Relaxed surfaces of Al3Ti7B20 (Pmmm)

Miller indices refer to the conventional cell with roughly a = 15.1 Å, b = 5.2 Å, c = 3.2 Å. A slab's termination, or an adsorbate's site, needn't be the most stable one. Unless it was free, the lattice is the bulk crystal's, which may come from another functional.

A (211) slab with Al7B12 beyond the crystal's formula (Al19B92Ti28), relaxed in r2SCAN:
139
Lattice="6.1331 0 0 -2.7455 16.0291 0 0 0 30.1599" pbc="T T F"
Al 2.062 0.852 9.262
B 0.011 10.534 9.399
B -0.641 12.008 9.444
Al -0.151 5.634 9.532
B -2.155 15.247 9.587
B 6.01 0.712 9.676
B 4.498 3.971 9.815
Al 4.008 10.42 9.774
B 3.767 5.438 9.94
Al 1.858 15.09 9.972
B 1.577 10.175 10.071
Al 2.353 3.843 10.237
B 2.28 8.675 10.163
B 0.1 13.356 10.2
B -0.65 14.905 10.333
Ti 0.033 8.538 10.426
B 0.593 2.047 10.484
B -0.125 3.603 10.548
B 4.503 6.787 10.717
Ti -2.17 13.217 10.652
Ti 4.436 1.894 10.832
B 3.794 8.342 10.81
B 2.341 11.497 10.96
B 1.608 13.054 11.028
Ti 2.221 6.595 11.151
B 2.833 0.149 11.316
B 2.084 1.728 11.399
Ti 0.042 11.332 11.547
B 0.608 4.858 11.574
B -0.128 6.44 11.655
Ti 0.556 0.02 11.792
B -1.588 9.588 11.837
B 3.798 11.16 11.922
Ti 4.47 4.729 12.039
B 2.313 14.299 12.07
B 1.573 15.874 12.156
B 2.84 2.982 12.323
Al 2.237 9.476 12.273
B 2.094 4.554 12.422
Al 0.011 14.134 12.456
B 0.626 7.703 12.574
Al 0.511 2.837 12.744
B -0.1 9.273 12.669
B -1.576 12.433 12.828
B -2.323 13.994 12.915
Ti 4.431 7.553 13.003
B 5.069 1.112 13.081
B 4.335 2.675 13.159
B 2.853 5.829 13.338
Ti 2.226 12.257 13.279
B 2.109 7.397 13.425
Ti 2.744 0.952 13.558
B 0.638 10.534 13.626
B -0.104 12.117 13.71
Ti 0.527 5.668 13.802
B -1.587 15.248 13.878
B 0.412 0.802 13.969
B 5.073 3.931 14.134
Ti -1.698 10.385 14.055
B 4.33 5.512 14.226
Ti 2.21 15.096 14.302
B 2.851 8.654 14.389
B 2.113 10.225 14.492
Ti 2.747 3.776 14.568
B 0.631 13.37 14.654
B -0.112 14.934 14.733
Al 0.527 8.49 14.825
B 1.151 2.055 14.916
B 0.417 3.62 14.999
Al -1.694 13.214 15.08
B -1.059 6.779 15.161
B 4.34 8.345 15.243
Al 4.964 1.91 15.335
B 2.857 11.495 15.427
B 2.115 13.059 15.506
Ti 2.744 6.623 15.592
B 3.378 0.174 15.668
B 2.64 1.746 15.771
B 1.161 4.888 15.934
Ti 0.535 11.333 15.858
B 0.418 6.469 16.025
Ti 1.056 0.015 16.105
B -1.054 9.598 16.191
B -1.8 11.181 16.282
Ti 4.964 4.732 16.358
B 2.85 14.312 16.45
B 2.107 15.895 16.533
Ti 2.747 9.448 16.602
B 3.382 3.003 16.735
B 2.638 4.571 16.822
Ti 0.52 14.172 16.881
B 1.156 7.725 17.001
B 0.422 9.288 17.079
Ti 1.06 2.847 17.157
B -1.065 12.435 17.245
B -1.811 13.996 17.332
Al -1.153 7.563 17.416
B 5.591 1.126 17.49
B 4.865 2.697 17.586
B 3.398 5.846 17.738
Al 2.734 12.295 17.704
B 2.651 7.418 17.837
Al 3.254 0.924 17.887
B 1.172 10.554 18.004
Ti 1.021 5.67 18.121
B 0.433 12.13 18.09
B -1.053 15.268 18.238
B 0.946 0.812 18.323
Ti -1.198 10.38 18.368
B -0.514 3.96 18.505
B 4.883 5.542 18.585
Ti 2.704 15.097 18.613
B 3.407 8.672 18.761
B 2.658 10.251 18.844
Ti 3.27 3.804 19.009
B 1.137 13.375 19.131
B 0.405 14.932 19.2
B 1.697 2.057 19.349
Ti 1.055 8.506 19.328
B 0.988 3.613 19.443
Ti -1.218 13.212 19.508
B -0.517 6.797 19.612
Ti 5.458 1.861 19.734
B -1.235 8.353 19.676
B 3.396 11.524 19.827
Al 3.138 6.556 19.922
B 3.211 1.725 19.997
B 2.645 13.073 19.96
B 3.914 0.225 20.089
B 1.724 4.962 20.22
Al 0.887 11.338 20.188
B 0.993 6.429 20.345
Al -1.263 16.009 20.386
B -0.519 9.688 20.484
Al -0.491 4.765 20.628
B -1.233 11.182 20.573
B 3.386 14.42 20.716
B 2.735 15.895 20.761
Al 3.429 9.548 20.898

A (211) slab with Al7B12 beyond the crystal's formula (Al19B92Ti28), relaxed in r2SCAN:
139
Lattice="6.1331 0 0 -2.7455 16.0291 0 0 0 30.6766" pbc="T T F"
Al 3.23 13.126 9.26
B 1.733 11.447 9.616
B 1.057 12.953 9.684
Al 1.524 6.566 9.798
B 2.288 0.229 9.857
B 1.575 1.669 9.935
Al -0.381 11.319 10.008
B 0.053 4.899 10.085
Al 0.118 0.111 10.23
B -0.681 6.368 10.22
B 3.266 11.104 10.314
B 3.984 9.596 10.401
Al 4.058 4.722 10.504
B 1.751 14.283 10.507
B 1.043 15.856 10.54
B 2.32 2.997 10.716
Ti 1.732 9.466 10.713
B 1.572 4.549 10.817
Ti -0.531 14.152 10.834
B 0.059 7.72 10.988
B -0.641 9.282 11.06
Ti 0.052 2.848 11.154
B -2.124 12.407 11.299
Ti 3.91 7.548 11.417
B 3.251 13.971 11.402
B 4.548 1.108 11.472
B 3.823 2.676 11.55
B 2.303 5.803 11.834
Ti 1.73 12.254 11.802
B 1.564 7.385 11.916
Ti 2.242 0.958 12.053
B 0.099 10.523 12.092
B -0.647 12.103 12.163
Ti 0.036 5.674 12.308
B -2.121 15.236 12.324
B -0.121 0.78 12.414
Al 3.921 10.385 12.548
B 4.536 3.922 12.588
B 3.793 5.495 12.679
Al 1.676 15.109 12.704
B 2.318 8.645 12.842
B 1.584 10.209 12.941
Al 2.229 3.759 12.965
B 0.103 13.368 13.083
B -0.627 14.931 13.153
B 0.641 2.052 13.332
Ti -0.006 8.492 13.273
B -0.101 3.618 13.426
B 4.546 6.768 13.602
Ti -2.222 13.193 13.567
B 3.8 8.332 13.697
Ti 4.443 1.893 13.788
B 2.324 11.473 13.897
B 1.578 13.056 13.972
B 2.86 0.158 14.124
Ti 2.22 6.614 14.056
B 2.117 1.74 14.215
Ti -0.013 11.326 14.318
B 0.637 4.871 14.393
B -0.111 6.451 14.491
Ti -2.221 16.026 14.557
B -1.594 9.589 14.661
Ti 4.441 4.717 14.821
B 3.798 11.159 14.758
B 2.323 14.31 14.907
B 1.588 15.878 14.985
Al 2.214 9.429 15.096
B 2.851 2.994 15.164
B 2.114 4.558 15.25
Al 0 14.153 15.338
B 0.631 7.718 15.426
B -0.106 9.282 15.513
Al 0.531 2.847 15.581
B -1.588 12.428 15.691
B -2.323 13.996 15.77
B 5.081 1.117 15.919
Ti 4.438 7.559 15.855
B 4.34 2.687 16.016
Ti 2.221 12.279 16.12
B 2.856 5.825 16.186
B 2.109 7.405 16.284
Ti 2.758 0.951 16.359
B 0.629 10.537 16.462
Ti 0.526 5.662 16.62
B -0.114 12.118 16.553
B -1.578 15.25 16.705
B 0.422 0.804 16.78
Ti -1.697 10.384 16.888
B 5.079 3.944 16.98
B 4.333 5.509 17.075
Ti 2.222 15.112 17.11
B 2.846 8.658 17.25
B 2.104 10.224 17.345
Ti 2.751 3.785 17.403
B 0.627 13.374 17.523
B -0.103 14.937 17.593
B 1.161 2.067 17.735
Al 0.517 8.517 17.712
B 0.428 3.632 17.835
B -1.047 6.781 17.997
Al -1.676 13.196 17.972
Al 4.957 1.892 18.128
B 4.343 8.355 18.089
B 2.867 11.497 18.263
Ti 2.71 6.602 18.368
B 2.121 13.069 18.352
B 3.392 0.174 18.513
B 2.647 1.753 18.585
Ti 0.504 11.318 18.623
B 1.181 4.891 18.761
B 0.443 6.473 18.843
Ti 1.016 0.022 18.875
B -1.077 9.6 19.127
B -1.802 11.168 19.204
Ti 4.969 4.728 19.26
B 2.882 14.335 19.274
B 2.124 15.898 19.377
Ti 2.694 9.429 19.522
B 3.386 2.994 19.617
B 2.687 4.556 19.689
Ti 0.531 14.154 19.843
B 1.173 7.727 19.859
Ti 1.014 2.81 19.963
B 0.426 9.279 19.96
B -1.043 12.45 20.137
Al 4.821 7.554 20.172
B -1.751 14.022 20.17
B 4.895 2.681 20.276
B 5.613 1.172 20.363
Al 2.628 12.165 20.447
B 3.427 5.909 20.457
B 2.693 7.377 20.592
Al 3.126 0.957 20.668
B 1.17 10.607 20.741
B 0.458 12.047 20.819
Al 1.221 5.71 20.879
B -1.057 15.352 20.993
B 1.012 0.83 21.06
Al 2.903 15.18 21.417

A (211) slab with Al7B8 beyond the crystal's formula (Al19B88Ti28), relaxed in r2SCAN:
135
Lattice="6.1331 0 0 -2.7455 16.0291 0 0 0 30.6766" pbc="T T F"
Al 3.231 13.152 9.279
B 1.738 11.471 9.608
B 1.035 12.971 9.705
Al 1.541 6.579 9.788
Al -0.376 11.324 10.017
B 0.049 4.876 10.092
B -0.662 6.365 10.208
Al -2.73 16.027 10.245
B 3.277 11.118 10.303
B 3.991 9.603 10.394
Al 4.064 4.729 10.526
B 1.738 14.303 10.537
Ti 1.738 9.475 10.707
B 1.057 15.817 10.742
B 1.591 4.526 10.793
B 2.308 3.007 10.892
Ti -0.505 14.157 10.886
B 0.071 7.723 10.977
B -0.634 9.286 11.055
Ti 0.069 2.879 11.215
B -2.112 12.41 11.296
Ti 3.916 7.546 11.41
B 3.261 13.969 11.421
B 4.551 1.115 11.475
B 3.819 2.678 11.558
B 2.319 5.806 11.816
Ti 1.734 12.266 11.799
Ti 2.244 0.962 11.923
B 1.578 7.388 11.903
B 0.105 10.525 12.094
B -0.639 12.107 12.169
Ti 0.045 5.671 12.299
B -2.108 15.247 12.312
B -0.109 0.794 12.412
Al 3.927 10.39 12.545
B 4.554 3.921 12.595
B 3.802 5.497 12.678
B 2.327 8.645 12.835
Al 1.722 15.086 12.799
B 1.593 10.213 12.936
Al 2.24 3.796 13.051
B 0.1 13.369 13.097
B -0.63 14.936 13.165
B 0.645 2.048 13.346
Ti 0 8.491 13.262
B -0.092 3.614 13.442
B 4.551 6.769 13.596
Ti -2.219 13.207 13.557
B 3.806 8.336 13.692
Ti 4.451 1.895 13.771
B 2.326 11.473 13.901
B 1.578 13.053 13.98
B 2.859 0.165 14.105
Ti 2.228 6.609 14.052
B 2.121 1.735 14.202
Ti -0.005 11.324 14.325
B 0.637 4.872 14.401
Ti 0.53 0.006 14.541
B -0.109 6.451 14.487
B -1.594 9.589 14.661
Ti 4.441 4.721 14.83
B 3.802 11.162 14.757
B 2.324 14.31 14.907
B 1.583 15.881 14.985
Al 2.218 9.437 15.086
B 2.854 2.99 15.164
B 2.112 4.558 15.263
Al 0 14.153 15.338
B 0.633 7.718 15.414
B -0.109 9.286 15.512
Al 0.527 2.839 15.591
B -1.583 12.425 15.691
Ti 4.438 7.556 15.846
B -2.324 13.996 15.769
B 5.076 1.114 15.92
B 4.34 2.687 16.015
Ti 2.216 12.27 16.135
B 2.854 5.825 16.189
B 2.109 7.404 16.275
Ti 2.751 0.953 16.352
B 0.624 10.541 16.475
Ti 0.517 5.667 16.625
B -0.113 12.111 16.572
B -1.578 15.252 16.696
B 0.42 0.804 16.776
Ti -1.706 10.382 16.906
B 5.073 3.94 16.985
B 4.328 5.507 17.081
Ti 2.219 15.098 17.119
B 2.837 8.662 17.235
B 2.1 10.228 17.331
Ti 2.745 3.785 17.414
B 0.63 13.369 17.511
Al 0.506 8.48 17.625
B -0.1 14.936 17.58
B 1.152 2.063 17.74
B 0.419 3.631 17.842
Al -1.722 13.22 17.878
B -1.056 6.779 17.999
Al 4.951 1.887 18.132
B 4.325 8.355 18.081
B 2.855 11.482 18.264
Ti 2.7 6.605 18.378
B 2.108 13.059 18.365
B 3.384 0.169 18.508
B 2.64 1.751 18.583
B 1.168 4.889 18.774
Ti 0.501 11.314 18.754
Ti 1.012 0.01 18.877
B 0.427 6.471 18.86
B -1.073 9.598 19.118
B -1.806 11.161 19.202
Ti 4.963 4.73 19.267
B 2.872 14.336 19.256
B 2.112 15.896 19.381
Ti 2.677 9.397 19.461
B 3.379 2.991 19.622
B 2.674 4.554 19.699
B 0.438 9.269 19.784
Ti 0.505 14.148 19.791
B 1.154 7.751 19.883
B -1.057 12.488 19.934
Ti 1.008 2.801 19.97
B -1.738 14.002 20.139
Al 4.815 7.547 20.151
B 4.888 2.674 20.282
B 5.602 1.158 20.374
Al 2.73 12.278 20.432
B 3.408 5.911 20.469
B 2.696 7.4 20.584
Al 3.122 0.953 20.66
Al 1.204 5.697 20.888
B -1.035 15.334 20.971
B 1.008 0.805 21.069
Al 2.902 15.153 21.398

A (211) slab with Al10B24Ti5 beyond the crystal's formula (Al19B84Ti26), relaxed in r2SCAN:
129
Lattice="6.1331 0 0 -2.7455 16.0291 0 0 0 30.1599" pbc="T T F"
Al -0.172 2.744 8.583
Al 2.005 0.955 9.236
B -2.199 15.26 9.579
B 5.962 0.764 9.659
B 4.537 3.948 9.794
Al 3.738 10.309 9.85
B 3.767 5.406 9.956
Al 1.82 15.054 10.014
Al 2.265 3.876 10.187
B -0.661 14.897 10.264
B 0.053 13.359 10.391
B 0.555 2.021 10.666
B -0.104 3.602 10.652
Ti -2.191 13.217 10.714
B 4.48 6.751 10.778
Ti 4.409 1.882 10.921
B 3.767 8.332 10.924
B 2.317 11.463 11.053
B 1.578 13.009 11.055
Ti 2.273 6.585 11.175
B 2.824 0.139 11.304
B 2.091 1.719 11.422
B 0.63 4.904 11.52
Ti -0.01 11.382 11.515
B -0.098 6.475 11.554
Ti 0.533 0.003 11.791
B -1.549 9.588 11.79
B 3.802 11.164 11.936
Ti 4.483 4.725 12.017
Al 2.177 9.425 12.03
B 2.313 14.29 12.09
B 1.555 15.861 12.174
B 2.838 2.986 12.348
B 2.106 4.567 12.423
B 0.642 7.721 12.494
Al 0.009 14.156 12.546
B -0.072 9.291 12.606
Al 0.513 2.862 12.781
B -1.582 12.43 12.851
B -2.329 13.997 12.936
Ti 4.465 7.55 12.982
B 5.05 1.103 13.111
B 4.328 2.674 13.182
B 2.865 5.835 13.336
Ti 2.222 12.279 13.28
B 2.115 7.401 13.411
Ti 2.732 0.951 13.57
B 0.643 10.536 13.605
B -0.098 12.114 13.703
Ti 0.531 5.671 13.783
B -1.595 15.252 13.902
B 0.402 0.8 13.985
Ti -1.678 10.397 14.046
B 5.066 3.932 14.143
B 4.336 5.514 14.216
Ti 2.209 15.093 14.319
B 2.857 8.658 14.359
B 2.118 10.227 14.46
Ti 2.738 3.779 14.58
B 0.629 13.372 14.66
Al 0.54 8.5 14.752
B -0.117 14.94 14.757
B 1.147 2.052 14.937
B 0.41 3.623 15.013
B -1.052 6.777 15.147
Al -1.694 13.214 15.08
B 4.344 8.348 15.223
Al 4.951 1.9 15.408
B 2.862 11.489 15.402
B 2.117 13.057 15.5
Ti 2.753 6.621 15.58
B 3.373 0.173 15.7
B 2.634 1.742 15.801
Ti 0.537 11.336 15.841
B 1.155 4.886 15.943
B 0.425 6.468 16.017
Ti 1.036 0.003 16.114
B -1.044 9.599 16.175
B -1.793 11.177 16.258
Ti 4.96 4.729 16.377
B 2.843 14.315 16.457
Ti 2.759 9.449 16.59
B 2.102 15.893 16.555
B 3.376 2.999 16.749
B 2.626 4.564 16.824
Ti 0.523 14.15 16.88
B 1.163 7.726 16.978
B 0.441 9.296 17.049
Ti 1.026 2.85 17.178
B -1.059 12.432 17.224
B -1.806 13.999 17.309
Al -1.155 7.538 17.378
B 5.563 1.109 17.554
Al 2.737 12.272 17.613
B 4.849 2.678 17.665
B 3.385 5.833 17.737
B 2.653 7.414 17.812
B 1.19 10.568 17.986
Al 3.314 0.975 18.13
Ti 1.008 5.674 18.142
B 0.433 12.139 18.07
B -1.057 15.264 18.224
B 0.907 0.812 18.37
Ti -1.175 10.397 18.368
B -0.544 3.924 18.606
B 4.861 5.496 18.64
Ti 2.756 15.047 18.645
B 3.4 8.681 18.738
B 2.667 10.26 18.855
Ti 3.218 3.815 18.985
B 1.168 13.42 19.105
B 0.429 14.966 19.106
B 1.724 2.068 19.236
Ti 1.082 8.518 19.239
B 1.011 3.649 19.382
Ti -1.197 13.212 19.445
B -0.538 6.798 19.508
B -1.197 8.379 19.494
B 2.693 13.07 19.768
B 3.406 11.532 19.896
Al 3.226 6.524 19.973
Al 0.926 11.375 20.146
B 1.724 4.993 20.203
Al 1.753 0.09 20.31
B 0.954 6.452 20.366
B -0.471 9.636 20.501
B -1.189 11.168 20.581
Al 3.486 9.445 20.924
Al -0.47 7.656 21.577

A (211) slab with Al5B4 beyond the crystal's formula (Al17B84Ti28), relaxed in r2SCAN:
129
Lattice="6.1331 0 0 -2.7455 16.0291 0 0 0 29.6432" pbc="T T F"
Al 3.248 7.517 9.265
Al 1.15 12.225 9.52
B 1.751 5.813 9.573
B 1.035 7.296 9.692
Al 1.679 0.931 9.786
B -0.476 10.551 9.908
Al -0.372 5.676 10.011
B -1.168 12.022 9.988
B 5.508 0.718 10.246
Ti 3.453 10.408 10.227
B 3.448 15.277 10.169
B 3.291 5.47 10.271
B 4.011 3.959 10.382
B 1.77 8.65 10.467
B 1.065 10.203 10.548
Ti 1.251 15.117 10.49
Ti 1.768 3.817 10.702
B -0.412 13.38 10.707
B -1.131 14.923 10.787
Ti -0.512 8.472 10.887
B 0.118 2.082 10.956
B -0.612 3.633 11.046
Ti 3.416 13.218 11.157
B 4.017 6.745 11.31
Ti 3.944 1.919 11.413
B 3.273 8.326 11.384
B 1.803 11.466 11.572
B 1.065 13.05 11.652
B 2.338 0.158 11.82
Ti 1.743 6.613 11.782
B 1.596 1.739 11.913
Al -0.488 11.335 12.029
B 0.123 4.866 12.08
B -0.636 6.437 12.171
Al 0.053 0.018 12.29
B 4.011 9.581 12.326
B 3.274 11.153 12.423
Al 3.942 4.735 12.544
B 1.799 14.302 12.594
Ti 1.682 9.436 12.744
B 1.064 15.875 12.676
B 2.346 2.991 12.838
B 1.606 4.556 12.928
Ti -0.525 14.15 12.991
B 0.11 7.708 13.083
Ti 0.025 2.827 13.248
B -0.637 9.275 13.167
B -2.113 12.42 13.345
B 3.283 13.991 13.434
Ti 3.918 7.543 13.546
B 4.561 1.109 13.598
B 3.823 2.677 13.693
Ti 1.689 12.259 13.81
B 2.333 5.812 13.887
B 1.584 7.393 13.967
Ti 2.228 0.951 14.052
B 0.093 10.531 14.14
B -0.642 12.105 14.223
Ti 0.007 5.662 14.314
B -2.115 15.245 14.396
B -0.105 0.785 14.482
B 4.556 3.927 14.65
Al 3.907 10.382 14.563
B 3.81 5.496 14.748
Al 1.694 15.091 14.822
B 2.323 8.657 14.896
B 1.577 10.225 14.993
Al 2.226 3.77 15.08
B 0.105 13.368 15.161
B -0.63 14.936 15.247
Ti -0.007 8.491 15.33
B 0.642 2.048 15.42
B -0.093 3.621 15.503
Ti -2.228 13.202 15.591
B 4.549 6.76 15.676
Ti 4.444 1.894 15.834
B 3.8 8.34 15.756
B 2.31 11.475 15.95
B 1.572 13.044 16.046
Ti 2.215 6.609 16.097
B 2.85 0.161 16.209
B 2.113 1.733 16.298
Ti -0.025 11.326 16.395
B 0.637 4.878 16.476
B -0.11 6.444 16.56
Ti 0.525 0.003 16.653
B -1.606 9.597 16.715
B 3.787 11.161 16.805
Ti 4.451 4.717 16.899
B 2.324 14.307 16.967
B 1.589 15.88 17.049
Al 2.192 9.417 17.1
B 2.859 3 17.221
B 2.122 4.572 17.318
Al -0.053 14.135 17.354
B 0.636 7.715 17.473
Al 0.488 2.818 17.614
B -0.123 9.286 17.563
B -1.596 12.413 17.731
B -2.338 13.994 17.823
Ti 4.39 7.54 17.861
B 5.068 1.103 17.991
B 4.33 2.687 18.071
Ti 2.189 12.234 18.23
B 2.86 5.826 18.259
B 2.116 7.408 18.333
Ti 2.717 0.935 18.486
B 0.612 10.519 18.598
B -0.118 12.071 18.687
Ti 0.512 5.681 18.757
B 0.412 0.772 18.936
Ti -1.768 10.336 18.942
B -1.614 15.258 18.856
B 5.068 3.949 19.095
B 4.363 5.503 19.176
Ti 2.137 15.065 19.153
B 2.123 10.194 19.261
Ti 2.68 3.744 19.416
B 2.843 8.683 19.372
B 0.625 13.434 19.397
B -0.061 14.905 19.474
Al 0.372 8.476 19.632
B 1.168 2.131 19.656
B 0.476 3.601 19.735
Al -1.679 13.221 19.858
B -1.035 6.857 19.951
Al 4.983 1.927 20.123
B 4.382 8.34 20.07
Al 2.885 6.636 20.378

A (211) slab with Al5B8 beyond the crystal's formula (Al17B88Ti28), relaxed in r2SCAN:
133
Lattice="6.1331 0 0 -2.7455 16.0291 0 0 0 29.6432" pbc="T T F"
Al 3.228 7.498 9.267
B 3.937 1.102 9.394
B 3.281 2.571 9.439
Al 1.135 12.222 9.515
B 1.759 5.825 9.569
B 1.018 7.293 9.7
Al 1.796 0.99 9.773
B -0.488 10.55 9.908
Al -0.372 5.66 9.988
B -1.178 12.022 9.988
B 5.501 0.745 10.075
B 4.019 3.924 10.194
Ti 3.443 10.402 10.221
B 3.463 15.277 10.161
B 3.277 5.48 10.299
Ti 1.228 15.131 10.43
B 1.756 8.646 10.47
B 1.054 10.2 10.546
Ti 1.756 3.783 10.645
B -0.424 13.389 10.698
B -1.151 14.938 10.795
Ti -0.523 8.471 10.886
B 0.132 2.068 10.959
B -0.604 3.621 11.03
Ti 3.406 13.212 11.157
B 4.003 6.734 11.319
B 3.262 8.321 11.385
Ti 3.962 1.9 11.542
B 1.79 11.467 11.563
B 1.049 13.045 11.653
B 2.337 0.154 11.833
Ti 1.732 6.612 11.79
B 1.589 1.725 11.924
Al -0.494 11.323 12.028
B 0.103 4.86 12.074
B -0.644 6.43 12.169
Al 0.03 0.044 12.278
B 4.001 9.577 12.323
B 3.263 11.151 12.414
Al 3.932 4.703 12.457
B 1.802 14.3 12.58
Ti 1.679 9.436 12.748
B 1.077 15.871 12.67
B 2.35 2.996 12.826
B 1.601 4.558 12.909
Ti -0.528 14.137 13.001
B 0.105 7.704 13.086
B -0.645 9.271 13.167
Ti 0.018 2.823 13.273
B -2.116 12.419 13.332
B 3.281 13.993 13.426
Ti 3.91 7.548 13.545
B 4.56 1.101 13.627
B 3.821 2.682 13.71
Ti 1.682 12.258 13.79
B 2.334 5.81 13.879
B 1.583 7.392 13.97
Ti 2.223 0.947 14.069
B 0.091 10.528 14.137
B -0.649 12.098 14.22
Ti 0.008 5.658 14.308
B -2.117 15.245 14.399
B -0.103 0.786 14.496
Al 3.901 10.37 14.567
B 4.558 3.933 14.653
B 3.813 5.496 14.737
Al 1.694 15.091 14.822
B 2.32 8.656 14.907
B 1.575 10.219 14.991
Al 2.232 3.783 15.076
B 0.103 13.366 15.147
B -0.628 14.937 15.245
Ti -0.008 8.494 15.335
B 0.649 2.055 15.424
B -0.091 3.624 15.506
Ti -2.223 13.206 15.574
B 4.55 6.76 15.674
B 3.799 8.342 15.764
Ti 4.451 1.894 15.854
B 2.312 11.47 15.933
B 1.573 13.052 16.017
Ti 2.223 6.605 16.098
B 2.852 0.159 16.217
B 2.116 1.733 16.311
Ti -0.018 11.33 16.37
B 0.645 4.881 16.476
Ti 0.528 0.016 16.643
B -0.105 6.449 16.558
B -1.601 9.595 16.734
B 3.783 11.156 16.818
Ti 4.455 4.716 16.896
B 2.311 14.311 16.973
B 1.585 15.881 17.063
B 2.87 3.001 17.229
Al 2.201 9.45 17.186
B 2.132 4.575 17.32
Al -0.03 14.108 17.365
B 0.644 7.722 17.474
Al 0.494 2.83 17.615
B -0.103 9.292 17.569
B -1.589 12.427 17.72
B -2.337 13.999 17.81
Ti 4.401 7.54 17.853
B 5.084 1.108 17.99
B 4.343 2.686 18.081
Ti 2.171 12.252 18.101
B 2.871 5.832 18.258
B 2.13 7.419 18.324
Ti 2.727 0.941 18.486
B 0.604 10.531 18.613
B -0.132 12.085 18.685
Ti 0.523 5.682 18.757
B -1.594 15.244 18.848
B 0.424 0.764 18.945
Ti -1.756 10.369 18.998
B 5.08 3.952 19.097
B 4.377 5.506 19.173
Ti 2.16 15.05 19.213
B 2.856 8.673 19.344
Ti 2.69 3.75 19.422
B 2.114 10.229 19.45
B -0.075 14.904 19.482
B 0.632 13.408 19.569
B 1.178 2.131 19.655
B 0.488 3.603 19.735
Al 0.372 8.493 19.656
B -1.018 6.86 19.943
Al -1.796 13.163 19.87
Al 4.998 1.931 20.128
B 4.374 8.327 20.074
B 2.852 11.581 20.204
B 2.196 13.051 20.249
Al 2.906 6.655 20.376

A (211) slab with Al8B20Ti5 beyond the crystal's formula (Al17B80Ti26), relaxed in r2SCAN:
123
Lattice="6.1331 0 0 -2.7455 16.0291 0 0 0 29.6432" pbc="T T F"
Al 3.21 7.485 9.263
B 1.729 5.811 9.604
Al 1.026 12.191 9.607
B 1.018 7.306 9.722
Al 1.664 0.889 9.782
Al -0.4 5.677 10.012
B 5.501 0.678 10.243
B 3.434 15.228 10.179
B 3.27 5.462 10.295
B 3.994 3.95 10.388
B 1.72 8.659 10.518
Ti 1.226 15.041 10.5
Ti 1.751 3.806 10.702
B 1.002 10.228 10.687
B -0.424 13.312 10.826
B -1.144 14.852 10.803
B 0.101 2.057 10.948
Ti -0.496 8.494 10.915
B 5.508 3.619 11.039
B 3.993 6.753 11.312
B 3.277 8.374 11.328
Ti 3.395 13.23 11.255
Ti 3.931 1.901 11.406
B 1.844 11.46 11.556
B 1.064 13.033 11.697
B 2.329 0.137 11.817
Ti 1.746 6.616 11.791
Al -0.567 11.309 11.801
B 1.587 1.722 11.899
B 0.111 4.863 12.076
B -0.639 6.452 12.154
Al 0.054 0.002 12.29
B 4.031 9.604 12.269
B 3.309 11.163 12.377
Al 3.928 4.729 12.547
B 1.8 14.297 12.615
Ti 1.704 9.439 12.747
B 1.057 15.87 12.674
B 2.333 2.982 12.834
B 1.594 4.552 12.929
Ti -0.526 14.16 13.026
B 0.11 7.72 13.076
Ti 0.011 2.825 13.247
B -0.641 9.28 13.175
B -2.108 12.408 13.371
Ti 3.92 7.549 13.537
B 3.29 13.986 13.45
B 4.556 1.107 13.59
B 3.815 2.676 13.684
Ti 1.703 12.266 13.823
B 2.323 5.807 13.893
Ti 2.221 0.945 14.034
B 1.585 7.395 13.965
B 0.098 10.535 14.132
B -0.636 12.104 14.231
Ti -0.002 5.656 14.303
B -2.115 15.248 14.398
B -0.109 0.787 14.475
Al 3.921 10.39 14.519
B 4.549 3.923 14.653
B 3.803 5.496 14.752
Al 1.694 15.091 14.822
B 2.331 8.657 14.891
B 1.584 10.229 14.99
Al 2.212 3.762 15.124
B 0.109 13.366 15.168
B -0.63 14.934 15.245
Ti 0.002 8.497 15.34
B 0.636 2.049 15.412
B -0.098 3.618 15.511
Ti -2.221 13.207 15.609
B 4.548 6.758 15.678
B 3.81 8.345 15.75
Ti 4.431 1.887 15.82
B 2.318 11.477 15.959
Ti 2.213 6.604 16.106
B 1.577 13.046 16.053
B 2.844 0.167 16.193
B 2.108 1.745 16.272
Ti -0.011 11.328 16.396
B 0.641 4.873 16.468
B -0.11 6.433 16.567
Ti -2.22 16.022 16.617
B -1.594 9.601 16.714
B 3.8 11.17 16.809
Ti 4.429 4.714 16.896
B 2.33 14.312 16.969
B 1.588 15.885 17.028
Al 2.205 9.423 17.096
B 2.824 2.99 17.266
B 2.102 4.548 17.375
Al -0.054 14.15 17.353
B 0.639 7.7 17.489
B -0.111 9.289 17.567
B -1.587 12.43 17.744
Al 0.567 2.844 17.843
B -2.329 14.015 17.826
B 5.069 1.119 17.946
Ti 4.387 7.536 17.853
B 4.29 2.693 18.087
Ti 2.202 12.252 18.237
B 2.856 5.779 18.315
B 2.14 7.399 18.332
Ti 2.738 0.922 18.388
B 0.626 10.533 18.604
Ti 0.496 5.659 18.728
B -0.101 12.095 18.696
B 0.424 0.841 18.817
B -1.601 15.33 18.841
Ti -1.751 10.347 18.941
B 5.131 3.925 18.956
B 4.413 5.494 19.126
Ti 2.162 15.141 19.143
B 2.863 8.69 19.348
B 2.14 10.203 19.255
B 0.632 13.475 19.4
B -0.047 14.954 19.464
Al 0.4 8.476 19.631
B -1.018 6.847 19.921
Al -1.664 13.264 19.861
Al 5.107 1.962 20.036
B 4.404 8.342 20.04
Al 2.923 6.667 20.38
